NiGe4 (P4/nbm)

The starting structure is a guess, made by putting other elements into a structure that a learned potential had relaxed, and scaling its cell.

Method
We optimised the atoms and lattice with plane-wave PBEsol, keeping the symmetry. We then ran the hybrid HSE06 on the result. For comparison we relaxed it with the machine-learned potential SevenNet-0.

Computing times, on virtual CPUs of a shared AMD EPYC server
Method | k-points | One run
PBEsol | 6×6×7 | 40 s on 1 CPU
r2SCAN | 6×6×7 | 44 s on 1 CPU
HSE06 | 6×6×7 | 57 s on 8 CPUs
SevenNet-0 | n/a | under 1 s on 1 CPU
One run is the wall time to compute the 10-atom cell from scratch, at fixed geometry with those k-points, plus any analysis of its bands, orbitals and charges, which differs between methods.

PBEsol: This metal's shear constants change too much with the k-mesh or smearing to give. The properties listed below are for a state with no moment on Ni. HSE06 tends to make a metal's bands too wide and its moments too large, so a GGA is often nearer to measurement. The density of states is a broadened average over interpolated bands, and can be 20% or more from the value at the Fermi level itself.

Structure
Tetragonal, P4/nbm (No. 125, origin choice 1), with a = 5.608 Å, c = 5.208 Å
Ni 2a (0, 0, 0)
Ge 8m (0.190, 0.310, 0.264)

Properties
Formation energy (eV/atom): PBEsol gives −0.059, SevenNet-0 gives −0.039
Volume per atom (Å³): PBEsol gives 16.38, SevenNet-0 gives 17.54
Bulk modulus (GPa): PBEsol gives 79
Density of states at E_F (states/eV per atom): PBEsol gives 0.36, HSE06 gives 0.27
Highest phonon at Γ (cm⁻¹): PBEsol gives 222, SevenNet-0 gives 224

It has no band gap in PBEsol, and the states at the Fermi level are mainly Ge p and Ni d. It has none in HSE06 either. With 8×8×9 k-points in place of 6×6×7, PBEsol gives a density of states at E_F of 0.42 states/eV per atom.

Stability
At 0 K, PBEsol finds it unstable, with imaginary vibration at the zone centre (down to 45i cm⁻¹). r2SCAN in a DFT program relaxes the crystal into a higher symmetry, or very nearly so.